Relaxed structures: KAlSeTe

A uniaxial stress strained KAlSeTe along [010]. Positive strain is tensile. Indices refer to the conventional cell of the ordered crystal (I212121). The atoms and the rest of the lattice relaxed, so that the only stress is the imposed one.

KAlSeTe (I212121), relaxed in PBEsol+D3(BJ) (GPAW) (doubtful: it relaxed to a cell whose proportions differ from the given one's by over 8%):
{"group": "I2_12_12_1", "cell": {"a": 7.273, "b": 7.565, "c": 8.611}, "sites": [["Al", "4c", 0, 0.25, 0.8894], ["K", "4c", 0, 0.25, 0.4106], ["Se", "4b", 0.25, 0.4121, 0], ["Te", "4a", 0.1797, 0, 0.75]]}

KAlSeTe (I212121), relaxed in mBEEF (VASP):
{"group": "I2_12_12_1", "cell": {"a": 7.284, "b": 7.595, "c": 9.631}, "sites": [["Al", "4c", 0, 0.25, 0.8871], ["K", "4c", 0, 0.25, 0.4161], ["Se", "4b", 0.25, 0.3976, 0], ["Te", "4a", 0.1686, 0, 0.75]]}

KAlSeTe (I212121), relaxed in r2SCAN+SOC (our DFT code):
{"group": "I2_12_12_1", "cell": {"a": 7.303, "b": 7.629, "c": 9.393}, "sites": [["Al", "4c", 0, 0.25, 0.8877], ["K", "4c", 0, 0.25, 0.4147], ["Se", "4b", 0.25, 0.4016, 0], ["Te", "4a", 0.1715, 0, 0.75]]}

KAlSeTe (I212121), relaxed in LDA (CP2K):
{"group": "I2_12_12_1", "cell": {"a": 7.227, "b": 7.5, "c": 9.004}, "sites": [["Al", "4c", 0, 0.25, 0.8882], ["K", "4c", 0, 0.25, 0.416], ["Se", "4b", 0.25, 0.4092, 0], ["Te", "4a", 0.1785, 0, 0.75]]}

KAlSeTe (I212121), +1.2% uniaxial strain along [010], relaxed in r2SCAN (our DFT code):
{"group": "I2_12_12_1", "cell": {"a": 7.299, "b": 7.719, "c": 9.307}, "sites": [["Al", "4c", 0, 0.25, 0.8874], ["K", "4c", 0, 0.25, 0.4127], ["Se", "4b", 0.25, 0.4006, 0], ["Te", "4a", 0.1705, 0, 0.75]]}

KAlSeTe (I212121), +1.2% uniaxial strain along [010], relaxed in PBEsol (our DFT code):
{"group": "I2_12_12_1", "cell": {"a": 7.298, "b": 7.699, "c": 9.082}, "sites": [["Al", "4c", 0, 0.25, 0.8878], ["K", "4c", 0, 0.25, 0.4106], ["Se", "4b", 0.25, 0.4041, 0], ["Te", "4a", 0.1729, 0, 0.75]]}

KAlSeTe (I212121), +1.2% uniaxial strain along [010], relaxed in PBEsol+D3(BJ) (GPAW) (doubtful: it relaxed to a cell whose proportions differ from the given one's by over 8%):
{"group": "I2_12_12_1", "cell": {"a": 7.261, "b": 7.656, "c": 8.541}, "sites": [["Al", "4c", 0, 0.25, 0.8888], ["K", "4c", 0, 0.25, 0.4083], ["Se", "4b", 0.25, 0.4109, 0], ["Te", "4a", 0.1788, 0, 0.75]]}

KAlSeTe (I212121), +1.2% uniaxial strain along [010], relaxed in mBEEF (VASP):
{"group": "I2_12_12_1", "cell": {"a": 7.28, "b": 7.686, "c": 9.54}, "sites": [["Al", "4c", 0, 0.25, 0.8868], ["K", "4c", 0, 0.25, 0.4145], ["Se", "4b", 0.25, 0.3968, 0], ["Te", "4a", 0.1676, 0, 0.75]]}

KAlSeTe (I212121), +1.2% uniaxial strain along [010], relaxed in r2SCAN+SOC (our DFT code):
{"group": "I2_12_12_1", "cell": {"a": 7.3, "b": 7.721, "c": 9.305}, "sites": [["Al", "4c", 0, 0.25, 0.8874], ["K", "4c", 0, 0.25, 0.4126], ["Se", "4b", 0.25, 0.4006, 0], ["Te", "4a", 0.1705, 0, 0.75]]}

KAlSeTe (I212121), +1.2% uniaxial strain along [010], relaxed in HSE06 (VASP):
{"group": "I2_12_12_1", "cell": {"a": 7.282, "b": 7.702, "c": 9.435}, "sites": [["Al", "4c", 0, 0.25, 0.8871], ["K", "4c", 0, 0.25, 0.4109], ["Se", "4b", 0.25, 0.3988, 0], ["Te", "4a", 0.1685, 0, 0.75]]}

KAlSeTe (I212121), +1.2% uniaxial strain along [010], relaxed in LDA (CP2K):
{"group": "I2_12_12_1", "cell": {"a": 7.221, "b": 7.59, "c": 8.919}, "sites": [["Al", "4c", 0, 0.25, 0.8879], ["K", "4c", 0, 0.25, 0.4139], ["Se", "4b", 0.25, 0.4081, 0], ["Te", "4a", 0.1776, 0, 0.75]]}

KAlSeTe (I212121), +2.4% uniaxial strain along [010], relaxed in r2SCAN (our DFT code):
{"group": "I2_12_12_1", "cell": {"a": 7.297, "b": 7.81, "c": 9.222}, "sites": [["Al", "4c", 0, 0.25, 0.887], ["K", "4c", 0, 0.25, 0.4102], ["Se", "4b", 0.25, 0.3995, 0], ["Te", "4a", 0.1693, 0, 0.75]]}

KAlSeTe (I212121), +2.4% uniaxial strain along [010], relaxed in PBEsol (our DFT code):
{"group": "I2_12_12_1", "cell": {"a": 7.295, "b": 7.791, "c": 8.997}, "sites": [["Al", "4c", 0, 0.25, 0.8874], ["K", "4c", 0, 0.25, 0.4079], ["Se", "4b", 0.25, 0.4029, 0], ["Te", "4a", 0.1717, 0, 0.75]]}

KAlSeTe (I212121), +2.4% uniaxial strain along [010], relaxed in PBEsol+D3(BJ) (GPAW) (doubtful: it relaxed to a cell whose proportions differ from the given one's by over 8%):
{"group": "I2_12_12_1", "cell": {"a": 7.251, "b": 7.746, "c": 8.474}, "sites": [["Al", "4c", 0, 0.25, 0.8882], ["K", "4c", 0, 0.25, 0.4058], ["Se", "4b", 0.25, 0.4095, 0], ["Te", "4a", 0.1778, 0, 0.75]]}

KAlSeTe (I212121), +2.4% uniaxial strain along [010], relaxed in mBEEF (VASP):
{"group": "I2_12_12_1", "cell": {"a": 7.279, "b": 7.777, "c": 9.451}, "sites": [["Al", "4c", 0, 0.25, 0.8865], ["K", "4c", 0, 0.25, 0.4125], ["Se", "4b", 0.25, 0.3959, 0], ["Te", "4a", 0.1666, 0, 0.75]]}

KAlSeTe (I212121), +2.4% uniaxial strain along [010], relaxed in r2SCAN+SOC (our DFT code):
{"group": "I2_12_12_1", "cell": {"a": 7.298, "b": 7.813, "c": 9.22}, "sites": [["Al", "4c", 0, 0.25, 0.887], ["K", "4c", 0, 0.25, 0.41], ["Se", "4b", 0.25, 0.3995, 0], ["Te", "4a", 0.1694, 0, 0.75]]}

KAlSeTe (I212121), +2.4% uniaxial strain along [010], relaxed in HSE06 (VASP):
{"group": "I2_12_12_1", "cell": {"a": 7.281, "b": 7.793, "c": 9.341}, "sites": [["Al", "4c", 0, 0.25, 0.8868], ["K", "4c", 0, 0.25, 0.4086], ["Se", "4b", 0.25, 0.3978, 0], ["Te", "4a", 0.1674, 0, 0.75]]}

KAlSeTe (I212121), +2.4% uniaxial strain along [010], relaxed in LDA (CP2K):
{"group": "I2_12_12_1", "cell": {"a": 7.217, "b": 7.68, "c": 8.838}, "sites": [["Al", "4c", 0, 0.25, 0.8875], ["K", "4c", 0, 0.25, 0.4113], ["Se", "4b", 0.25, 0.407, 0], ["Te", "4a", 0.1765, 0, 0.75]]}

KAlSeTe (I212121), +3.6% uniaxial strain along [010], relaxed in r2SCAN (our DFT code):
{"group": "I2_12_12_1", "cell": {"a": 7.297, "b": 7.902, "c": 9.14}, "sites": [["Al", "4c", 0, 0.25, 0.8866], ["K", "4c", 0, 0.25, 0.4073], ["Se", "4b", 0.25, 0.3982, 0], ["Te", "4a", 0.1681, 0, 0.75]]}

KAlSeTe (I212121), +3.6% uniaxial strain along [010], relaxed in PBEsol (our DFT code):
{"group": "I2_12_12_1", "cell": {"a": 7.293, "b": 7.882, "c": 8.916}, "sites": [["Al", "4c", 0, 0.25, 0.887], ["K", "4c", 0, 0.25, 0.4049], ["Se", "4b", 0.25, 0.4016, 0], ["Te", "4a", 0.1706, 0, 0.75]]}

KAlSeTe (I212121), +3.6% uniaxial strain along [010], relaxed in PBEsol+D3(BJ) (GPAW):
{"group": "I2_12_12_1", "cell": {"a": 7.242, "b": 7.837, "c": 8.411}, "sites": [["Al", "4c", 0, 0.25, 0.8874], ["K", "4c", 0, 0.25, 0.403], ["Se", "4b", 0.25, 0.4081, 0], ["Te", "4a", 0.1767, 0, 0.75]]}

KAlSeTe (I212121), +3.6% uniaxial strain along [010], relaxed in mBEEF (VASP):
{"group": "I2_12_12_1", "cell": {"a": 7.279, "b": 7.868, "c": 9.363}, "sites": [["Al", "4c", 0, 0.25, 0.8862], ["K", "4c", 0, 0.25, 0.41], ["Se", "4b", 0.25, 0.3948, 0], ["Te", "4a", 0.1654, 0, 0.75]]}

KAlSeTe (I212121), +3.6% uniaxial strain along [010], relaxed in r2SCAN+SOC (our DFT code):
{"group": "I2_12_12_1", "cell": {"a": 7.298, "b": 7.904, "c": 9.138}, "sites": [["Al", "4c", 0, 0.25, 0.8866], ["K", "4c", 0, 0.25, 0.4071], ["Se", "4b", 0.25, 0.3982, 0], ["Te", "4a", 0.1682, 0, 0.75]]}

KAlSeTe (I212121), +3.6% uniaxial strain along [010], relaxed in HSE06 (VASP):
{"group": "I2_12_12_1", "cell": {"a": 7.282, "b": 7.885, "c": 9.253}, "sites": [["Al", "4c", 0, 0.25, 0.8865], ["K", "4c", 0, 0.25, 0.4059], ["Se", "4b", 0.25, 0.3966, 0], ["Te", "4a", 0.1662, 0, 0.75]]}

KAlSeTe (I212121), +3.6% uniaxial strain along [010], relaxed in LDA (CP2K):
{"group": "I2_12_12_1", "cell": {"a": 7.215, "b": 7.77, "c": 8.76}, "sites": [["Al", "4c", 0, 0.25, 0.8871], ["K", "4c", 0, 0.25, 0.4083], ["Se", "4b", 0.25, 0.4056, 0], ["Te", "4a", 0.1753, 0, 0.75]]}

KAlSeTe (I212121), +3.6% uniaxial strain along [010], other dimensions held, relaxed in r2SCAN (our DFT code):
{"group": "I2_12_12_1", "cell": {"a": 7.302, "b": 7.902, "c": 9.394}, "sites": [["Al", "4c", 0, 0.25, 0.8864], ["K", "4c", 0, 0.25, 0.4083], ["Se", "4b", 0.25, 0.3961, 0], ["Te", "4a", 0.1662, 0, 0.75]]}

KAlSeTe (I212121), +3.6% uniaxial strain along [010], other dimensions held, relaxed in PBEsol (our DFT code):
{"group": "I2_12_12_1", "cell": {"a": 7.303, "b": 7.882, "c": 9.171}, "sites": [["Al", "4c", 0, 0.25, 0.8867], ["K", "4c", 0, 0.25, 0.406], ["Se", "4b", 0.25, 0.3994, 0], ["Te", "4a", 0.1684, 0, 0.75]]}

KAlSeTe (I212121), +3.6% uniaxial strain along [010], other dimensions held, relaxed in PBEsol+D3(BJ) (GPAW) (doubtful: it relaxed to a cell whose proportions differ from the given one's by over 8%):
{"group": "I2_12_12_1", "cell": {"a": 7.273, "b": 7.837, "c": 8.61}, "sites": [["Al", "4c", 0, 0.25, 0.8874], ["K", "4c", 0, 0.25, 0.4044], ["Se", "4b", 0.25, 0.4061, 0], ["Te", "4a", 0.1747, 0, 0.75]]}

KAlSeTe (I212121), +3.6% uniaxial strain along [010], other dimensions held, relaxed in mBEEF (VASP):
{"group": "I2_12_12_1", "cell": {"a": 7.283, "b": 7.868, "c": 9.631}, "sites": [["Al", "4c", 0, 0.25, 0.886], ["K", "4c", 0, 0.25, 0.411], ["Se", "4b", 0.25, 0.3928, 0], ["Te", "4a", 0.1636, 0, 0.75]]}

KAlSeTe (I212121), +3.6% uniaxial strain along [010], other dimensions held, relaxed in r2SCAN+SOC (our DFT code):
{"group": "I2_12_12_1", "cell": {"a": 7.303, "b": 7.904, "c": 9.392}, "sites": [["Al", "4c", 0, 0.25, 0.8865], ["K", "4c", 0, 0.25, 0.4082], ["Se", "4b", 0.25, 0.3961, 0], ["Te", "4a", 0.1662, 0, 0.75]]}

KAlSeTe (I212121), +3.6% uniaxial strain along [010], other dimensions held, relaxed in HSE06 (VASP):
{"group": "I2_12_12_1", "cell": {"a": 7.284, "b": 7.885, "c": 9.528}, "sites": [["Al", "4c", 0, 0.25, 0.8863], ["K", "4c", 0, 0.25, 0.4063], ["Se", "4b", 0.25, 0.3944, 0], ["Te", "4a", 0.1641, 0, 0.75]]}

KAlSeTe (I212121), +3.6% uniaxial strain along [010], other dimensions held, relaxed in LDA (CP2K):
{"group": "I2_12_12_1", "cell": {"a": 7.227, "b": 7.77, "c": 9.003}, "sites": [["Al", "4c", 0, 0.25, 0.8868], ["K", "4c", 0, 0.25, 0.4096], ["Se", "4b", 0.25, 0.4036, 0], ["Te", "4a", 0.1735, 0, 0.75]]}
